Orthorhombic AgAuCuTaTe4 from first principles

This crystal was modelled from Ag2CuVTe4 (Cmm2; itself a constructed crystal) by replacing 50% of the Ag by Au in an ordered pattern, then replacing V by Ta.

We optimised the atoms and lattice with plane-wave r2SCAN in our DFT code, keeping the symmetry. We then ran r2SCAN+SOC (our DFT code) on the result. For comparison we relaxed it with the hybrid HSE06 (our DFT code) and PBEsol (our DFT code).

Computing times, on virtual CPUs of a shared AMD EPYC server
Method | k-points | One run
r2SCAN (our DFT code) | 6×6×6 | 3.5 min on 1 CPU
r2SCAN (GPAW) | 6×6×6 | not given
PBEsol (our DFT code) | 6×6×6 | 2.1 min on 1 CPU
TASK (VASP) | 6×6×6 | not given
r2SCAN+SOC (our DFT code) | 6×6×6 | 3.4 min on 4 CPUs
HSE06 (our DFT code) | 6×6×6 | 1.9 min on 8 CPUs
HISS (our DFT code) | 6×6×6 | 1.9 min on 8 CPUs
One run is the wall time to compute the 8-atom cell from scratch, at fixed geometry with those k-points, plus any analysis of its bands, orbitals and charges, which differs between methods.

Property | Method and value
Band gap (eV) | r2SCAN gives 1.17, HSE06 gives 1.64, PBEsol gives 0.94, r2SCAN+SOC gives 1.08
Formation energy (eV/atom) | r2SCAN gives −0.290, HSE06 gives −0.356, PBEsol gives −0.190
Volume per atom (Å³) | r2SCAN gives 30.10, HSE06 gives 30.93, PBEsol gives 28.56
Bulk modulus (GPa) | PBEsol gives 29
Harmonic-mean electron mass (m_e) | r2SCAN gives 0.863, HSE06 gives 0.839, PBEsol gives 0.834, r2SCAN+SOC gives 1.038
Harmonic-mean hole mass (m_e) | r2SCAN gives 0.44, HSE06 gives 0.46, PBEsol gives 0.38, r2SCAN+SOC gives 0.40
Shear modulus (GPa) | PBEsol gives 17
Debye temperature from elasticity (K) | PBEsol gives 159
Highest TO phonon at Γ (cm⁻¹) | r2SCAN gives 207, HSE06 gives 211, PBEsol gives 208

In r2SCAN the gap is indirect.

At 0 K, r2SCAN finds no imaginary vibration at the zone centre.

The crystal is orthorhombic (P222). Its primitive cell in POSCAR format:
AgAuCuTaTe4
1.0
4.5445 -4.5445 0
4.3755 4.3755 0
0 0 6.0547
Ta Cu Au Ag Te
1 1 1 1 4
Direct
0 0 0.9974
0 0 0.4974
0 0.5 0.9974
0.5 0 0.9974
0.2387 0.2429 0.2635
0.7613 0.7571 0.2635
0.7613 0.2429 0.7314
0.2387 0.7571 0.7314